Relaxed structures: Fm-3m Ca(111) on P-3m1 BaMg2As2(0001)

9 cells of Ca(111) on 7 of BaMg2As2(0001), with [01-1] along [5-4-10]; the film is strained by +0.3% and +0.3% in the plane and −0.1% along its normal. The learned potential PET-MAD placed the film on the substrate, for up to three pairs of terminations. DFT then relaxed up to 6 Å on each side of the interface, with the rest of the substrate held and the rest of the film rigid, and the same atoms of each slab alone.

The interface (As42Ba21Ca36Mg42), relaxed in r2SCAN+rVV10:
141
Lattice="-2.234 11.6083 0 -8.9361 -7.7389 0 0 0 46.08" pbc="T T F"
Mg -8.941 -2.578 6.683
Mg -4.473 -2.578 6.683
Mg -6.707 1.292 6.683
Mg -2.239 1.292 6.683
Mg -8.941 5.161 6.683
Mg -4.473 5.161 6.683
Mg -2.239 9.03 6.683
As -8.939 -5.159 7.26
As -6.705 -1.289 7.26
As -2.237 -1.289 7.26
As -8.939 2.58 7.26
As -4.471 2.58 7.26
As -6.705 6.449 7.26
As -2.237 6.449 7.26
Ba -8.934 -7.734 9.457
Ba -6.7 -3.865 9.457
Ba -8.934 0.005 9.457
Ba -4.466 0.005 9.457
Ba -6.7 3.874 9.457
Ba -2.232 3.874 9.457
Ba -4.466 7.744 9.457
As -8.936 -2.58 11.563
As -4.468 -2.58 11.563
As -6.702 1.29 11.563
As -2.234 1.29 11.563
As -8.936 5.159 11.563
As -4.468 5.159 11.563
As -2.234 9.029 11.563
Mg -8.936 -5.159 12.362
Mg -6.702 -1.29 12.362
Mg -2.234 -1.29 12.362
Mg -8.936 2.58 12.362
Mg -4.468 2.58 12.362
Mg -6.702 6.449 12.362
Mg -2.234 6.449 12.362
Mg -8.936 -2.58 14.259
Mg -4.468 -2.58 14.259
Mg -6.702 1.29 14.259
Mg -2.234 1.29 14.259
Mg -8.936 5.159 14.259
Mg -4.468 5.159 14.259
Mg -2.234 9.029 14.259
As -8.936 -5.159 15.057
As -6.702 -1.29 15.057
As -2.234 -1.29 15.057
As -8.936 2.58 15.057
As -4.468 2.58 15.057
As -6.702 6.449 15.057
As -2.234 6.449 15.057
Ba -6.702 -3.869 17.175
Ba -8.936 0 17.175
Ba -4.468 0 17.175
Ba 0 0 17.175
Ba -6.702 3.869 17.175
Ba -2.234 3.869 17.175
Ba -4.468 7.739 17.175
As -8.936 -2.58 19.292
As -4.468 -2.58 19.292
As -6.702 1.29 19.292
As -2.234 1.29 19.292
As -8.936 5.159 19.292
As -4.468 5.159 19.292
As -2.234 9.029 19.292
Mg -8.936 -5.159 20.09
Mg -6.702 -1.29 20.09
Mg -2.234 -1.29 20.09
Mg -8.936 2.58 20.09
Mg -4.468 2.58 20.09
Mg -6.702 6.449 20.09
Mg -2.234 6.449 20.09
Mg -8.936 -2.58 21.988
Mg -4.468 -2.58 21.988
Mg -6.702 1.29 21.988
Mg -2.234 1.29 21.988
Mg -8.936 5.159 21.988
Mg -4.468 5.159 21.988
Mg -2.234 9.029 21.988
As -8.936 -5.159 22.786
As -6.702 -1.29 22.786
As -2.234 -1.29 22.786
As -8.936 2.58 22.786
As -4.468 2.58 22.786
As -6.702 6.449 22.786
As -2.234 6.449 22.786
Ba -4.488 -0.012 24.848
Ba -6.706 3.892 24.85
Ba -2.216 3.86 24.849
Ba -6.704 -3.869 24.912
Ba -8.977 -0.011 24.916
Ba -11.144 3.842 24.916
Ba -4.462 7.777 24.916
As -6.71 1.281 26.953
As -2.227 1.288 26.961
As -4.473 5.168 26.957
As -8.941 -2.652 27.091
As -4.533 -2.546 27.089
As -8.878 5.189 27.09
As -2.239 9.029 27.472
Mg -4.474 2.581 27.607
Mg -8.932 -5.308 27.789
Mg -6.841 -1.219 27.79
Mg -2.455 -1.154 27.83
Mg -8.717 2.689 27.827
Mg -2.249 6.2 27.831
Mg -6.578 6.528 27.793
Ca -9.46 0.185 29.894
Ca -4.062 8.091 29.877
Ca -2.142 11.073 29.872
Ca -5.053 -2.335 30.145
Ca -2.662 1.448 30.059
Ca -6.364 1.567 30.059
Ca -4.406 4.719 30.06
Ca -8.428 5.518 30.145
Ca -8.885 -3.208 30.15
Ca -3.48 -1.115 33.084
Ca -7.389 -0.282 33.101
Ca -0.567 1.484 33.098
Ca -8.188 3.538 33.079
Ca -1.797 5.302 33.08
Ca -5.506 6.519 33.093
Ca -4.484 2.579 33.238
Ca -2.257 9.023 33.199
Ca -6.716 -3.876 33.285
Ca -7.463 -6.018 36.309
Ca -4.485 -3.438 36.309
Ca -8.208 -2.148 36.309
Ca -1.506 -0.859 36.309
Ca -5.229 0.431 36.309
Ca -8.953 1.721 36.309
Ca -2.251 3.011 36.309
Ca -5.974 4.301 36.309
Ca -2.995 6.88 36.309
Ca -8.958 -4.296 39.447
Ca -5.979 -1.716 39.447
Ca -9.703 -0.427 39.447
Ca -3.001 0.863 39.447
Ca -6.724 2.153 39.447
Ca -10.447 3.443 39.447
Ca -3.745 4.733 39.447
Ca -7.469 6.023 39.447
Ca -4.49 8.602 39.447

The strained slab of Fm-3m Ca(111) alone (Ca36), relaxed in r2SCAN+rVV10:
36
Lattice="-2.234 11.6083 0 -8.9361 -7.7389 0 0 0 23.04" pbc="T T F"
Ca -8.976 -4.306 6.798
Ca -5.996 -1.725 6.797
Ca -9.718 -0.436 6.798
Ca -3.018 0.853 6.799
Ca -6.742 2.145 6.798
Ca -10.463 3.436 6.798
Ca -3.763 4.724 6.799
Ca -7.487 6.017 6.798
Ca -4.506 8.595 6.8
Ca -6.736 -3.874 9.915
Ca -3.755 -1.299 9.915
Ca -7.475 -0.005 9.915
Ca -0.776 1.283 9.918
Ca -4.497 2.574 9.916
Ca -8.221 3.866 9.917
Ca -1.522 5.154 9.916
Ca -5.242 6.443 9.916
Ca -2.263 9.025 9.918
Ca -7.475 -6.03 13.105
Ca -4.496 -3.451 13.105
Ca -8.219 -2.161 13.105
Ca -1.517 -0.871 13.105
Ca -5.241 0.419 13.105
Ca -8.964 1.709 13.105
Ca -2.262 2.998 13.105
Ca -5.985 4.288 13.105
Ca -3.007 6.868 13.105
Ca -8.969 -4.309 16.243
Ca -5.991 -1.729 16.243
Ca -9.714 -0.439 16.243
Ca -3.012 0.851 16.243
Ca -6.735 2.141 16.243
Ca -10.459 3.43 16.243
Ca -3.757 4.72 16.243
Ca -7.48 6.01 16.243
Ca -4.501 8.59 16.243
